Relaxed structures from a DFT study of these cases:
- the step along [001] on the (110) surface of MoSi2; C11b structure, unreconstructed, one layer high, from the vicinal (530) surface with terraces 9.0 Å wide
- the (530) surface of MoSi2; C11b structure, unreconstructed, vicinal to (110)

They can include metastable forms, forms that only their symmetry keeps from distorting, and reference structures, such as a clean host or a free molecule. Many lattices were held, and may come from another functional.

A slab (32 Mo and 64 Si atoms), relaxed in PBEsol:
96
Lattice="7.8221 0 0 3.911 9.3033 0 0 0 29" pbc="T T F"
Si 3.307 3.374 6.02
Si 8.426 3.374 6.02
Mo 5.867 3.341 6.159
Si 4.59 5.464 6.649
Si 7.143 5.464 6.649
Mo 9.778 5.474 6.674
Mo 5.867 7.619 7.213
Si 8.512 7.672 7.157
Si 11.043 7.672 7.157
Si 0.685 0.536 7.619
Si 3.226 0.536 7.619
Mo 5.867 0.561 7.706
Mo 1.956 2.746 8.214
Si 4.553 2.731 8.158
Si 7.18 2.731 8.158
Si 3.248 4.926 8.754
Mo 5.867 4.932 8.82
Si 8.485 4.926 8.754
Si 4.575 7.117 9.301
Si 7.158 7.117 9.301
Mo 9.778 7.105 9.348
Si 4.577 0.001 9.811
Si 7.156 0.001 9.811
Mo 5.867 9.298 9.861
Si 3.249 2.179 10.378
Mo 5.867 2.184 10.39
Si 8.484 2.179 10.378
Mo 1.956 4.365 10.952
Si 4.57 4.367 10.951
Si 7.163 4.367 10.951
Si 3.253 6.562 11.494
Mo 5.867 6.566 11.508
Si 8.48 6.562 11.494
Si 4.571 8.757 12.032
Si 7.162 8.757 12.032
Mo 9.778 8.758 12.042
Mo 1.956 1.641 12.589
Si 4.573 1.638 12.576
Si 7.16 1.638 12.576
Si 3.248 3.826 13.131
Mo 5.867 3.826 13.135
Si 8.485 3.826 13.131
Si 4.573 6.02 13.68
Si 7.16 6.02 13.68
Mo 9.778 6.016 13.68
Mo 5.867 8.208 14.229
Si 8.485 8.21 14.226
Si 11.07 8.21 14.226
Si 0.663 1.094 14.774
Si 3.248 1.094 14.774
Mo 5.867 1.095 14.771
Mo 1.956 3.287 15.32
Si 4.573 3.283 15.32
Si 7.16 3.283 15.32
Si 3.248 5.477 15.869
Mo 5.867 5.477 15.865
Si 8.485 5.477 15.869
Si 4.573 7.665 16.424
Si 7.16 7.665 16.424
Mo 9.778 7.662 16.411
Mo 1.956 0.545 16.958
Si 4.571 0.546 16.968
Si 7.162 0.546 16.968
Si 3.253 2.741 17.506
Mo 5.867 2.737 17.492
Si 8.48 2.741 17.506
Si 4.57 4.936 18.049
Si 7.163 4.936 18.049
Mo 9.778 4.938 18.048
Si 3.249 7.124 18.622
Mo 5.867 7.12 18.61
Si 8.484 7.124 18.622
Mo 5.867 0.005 19.139
Si 4.577 9.302 19.189
Si 7.156 9.302 19.189
Mo 1.956 2.198 19.652
Si 4.575 2.187 19.699
Si 7.158 2.187 19.699
Si 3.248 4.377 20.246
Mo 5.867 4.371 20.18
Si 8.485 4.377 20.246
Si 4.553 6.573 20.842
Si 7.18 6.573 20.842
Mo 9.778 6.557 20.786
Mo 5.867 8.742 21.294
Si 8.507 8.767 21.381
Si 11.048 8.767 21.381
Si 0.69 1.632 21.843
Si 3.221 1.632 21.843
Mo 5.867 1.684 21.787
Mo 1.956 3.829 22.326
Si 4.59 3.84 22.351
Si 7.143 3.84 22.351
Mo 5.867 5.962 22.841
Si 3.307 5.93 22.98
Si 8.426 5.93 22.98

A slab (23 Mo and 46 Si atoms), relaxed in PBEsol:
69
Lattice="7.8221 0 0 3.911 9.3033 0 0 0 24" pbc="T T F"
Si 2.561 3.918 5.984
Si 5.261 3.918 5.984
Mo 7.822 3.889 6.118
Mo 3.911 6.023 6.631
Si 6.547 6.01 6.612
Si 9.097 6.01 6.612
Si 5.178 8.217 7.126
Si 10.466 8.217 7.126
Mo 7.822 8.166 7.175
Si 2.638 1.084 7.583
Si 5.184 1.084 7.583
Mo 7.822 1.108 7.666
Si 6.51 3.28 8.12
Si 9.135 3.28 8.12
Mo 3.911 3.295 8.172
Si 2.619 5.476 8.716
Si 5.203 5.476 8.716
Mo 7.822 5.481 8.78
Mo 3.911 7.652 9.311
Si 6.531 7.665 9.27
Si 9.114 7.665 9.27
Si 1.29 0.549 9.778
Mo 3.911 0.544 9.819
Si 6.532 0.549 9.778
Si 2.617 2.728 10.338
Si 5.205 2.728 10.338
Mo 7.822 2.735 10.346
Mo 3.911 4.919 10.911
Si 6.525 4.919 10.915
Si 9.119 4.919 10.915
Si 5.21 7.113 11.468
Mo 7.822 7.115 11.469
Si 10.434 7.113 11.468
Mo 0 0 12
Si 2.611 0 12
Si 5.211 0 12
Si 1.299 2.19 12.532
Mo 3.911 2.189 12.531
Si 6.523 2.19 12.532
Si 2.614 4.384 13.085
Si 5.208 4.384 13.085
Mo 7.822 4.385 13.089
Mo 3.911 6.568 13.654
Si 6.528 6.575 13.662
Si 9.116 6.575 13.662
Si 5.201 8.754 14.222
Mo 7.822 8.759 14.181
Si 10.443 8.754 14.222
Si 2.62 1.638 14.73
Si 5.203 1.638 14.73
Mo 7.822 1.651 14.689
Mo 3.911 3.822 15.22
Si 6.53 3.828 15.284
Si 9.115 3.828 15.284
Mo 7.822 6.008 15.828
Si 2.599 6.023 15.88
Si 5.224 6.023 15.88
Mo 3.911 8.195 16.334
Si 6.549 8.22 16.417
Si 9.095 8.22 16.417
Mo 3.911 1.137 16.825
Si 1.267 1.087 16.874
Si 6.555 1.087 16.874
Si 2.636 3.293 17.388
Si 5.186 3.293 17.388
Mo 7.822 3.281 17.369
Mo 3.911 5.414 17.882
Si 6.472 5.385 18.016
Si 9.172 5.385 18.016
